Relaxed structures: amorphous Zr56Al44 oxide

A learned potential made each cell by melting and quenching, and DFT then relaxed it at 0 K.

A cell of the glass, with its volume free (Al16O64Zr20), relaxed in r2SCAN+rVV10:
100
Lattice="10.342 0 0 0 10.342 0 0 0 10.342" pbc="T T T"
O 4.811 0.27 0.036
O 1.494 2.51 0.116
Zr 5.855 5.674 0.155
Al 7.474 8.242 0.256
O 9.305 8.279 0.318
O 3.392 8.782 0.438
Zr 2.787 6.84 0.648
O 5.709 7.936 0.589
Zr 2.718 0.456 0.685
O 6.737 3.819 0.673
O 1.148 5.322 0.978
O 0.957 9.751 0.963
O 3.945 2.335 1.295
O 3.78 5.11 1.346
O 9.502 3.332 1.48
O 8.911 5.848 1.523
Al 7.487 0.696 1.591
Zr 2.22 3.646 1.715
O 7.446 9.273 1.712
O 9.236 0.769 1.925
O 6.326 5.939 2.171
Zr 9.86 9.142 2.251
Zr 5.13 9.206 2.267
Zr 7.71 4.314 2.445
O 6.013 0.955 2.496
O 0.688 7.266 2.518
Al 10.315 5.616 2.612
O 3.777 7.409 2.629
O 3.415 10.289 2.655
Al 9.929 2.162 2.757
O 1.348 1.836 2.89
Al 4.848 2.26 3.013
O 5.919 3.682 3.259
O 1.019 4.379 3.336
Zr 4.713 5.403 3.327
O 3.478 3.617 3.438
O 8.387 2.559 3.598
O 1.012 9.411 3.823
O 9.038 5.357 3.907
Zr 2.171 7.655 3.955
O 5.796 8.861 4.116
O 8.772 9.371 4.104
Zr 2.484 0.631 4.522
O 2.915 5.824 4.514
O 4.37 1.565 4.6
Al 2.24 4.204 4.593
O 5.649 6.105 5.013
Al 7.214 9.458 4.999
O 3.234 8.874 5.18
Al 7.867 2.318 5.268
O 0.676 7.148 5.385
Al 9.34 5.941 5.519
O 2.04 2.846 5.62
O 0.614 0.607 5.701
Zr 10.123 9.041 5.684
O 7.543 0.685 5.837
O 8.573 7.516 5.783
O 6.49 3.201 5.878
O 9.37 2.891 5.975
Zr 4.817 7.805 6.088
Al 6.177 4.925 6.312
Al 0.588 2.206 6.354
O 3.124 0.72 6.538
O 6.537 8.788 6.532
Zr 4.583 2.241 6.634
O 0.172 5.055 6.599
O 4.442 4.275 6.676
O 7.994 5.234 6.737
O 3.281 6.669 6.983
O 1.329 8.725 7.317
Al 9.181 3.985 7.432
O 5.826 6.378 7.502
Zr 1.355 6.498 7.478
O 9.075 9.423 7.458
Zr 7.687 7.435 7.643
Al 2.773 9.767 7.616
O 5.86 1.435 8.03
O 4.271 8.928 7.953
Zr 7.71 0.547 8.125
O 0.602 2.564 8.055
Al 4.068 5.38 8.092
O 9.697 7.111 8.234
O 8.286 2.578 8.251
O 2.32 4.825 8.504
O 3.625 2.333 8.64
Al 2.079 3.1 8.827
O 2.015 0.018 9.091
O 6.929 9.087 9.087
O 5.178 4.293 9.15
O 9.599 4.467 9.152
Zr 0.273 9.211 9.172
O 9.51 0.539 9.382
O 4.133 6.544 9.546
O 1.318 7.253 9.588
Al 4.899 8.961 9.607
O 7.58 6.589 9.718
Zr 5.424 2.352 9.919
Zr 9.504 2.471 9.912
Zr 9.826 6.17 10.13
O 7.346 1.402 10.322
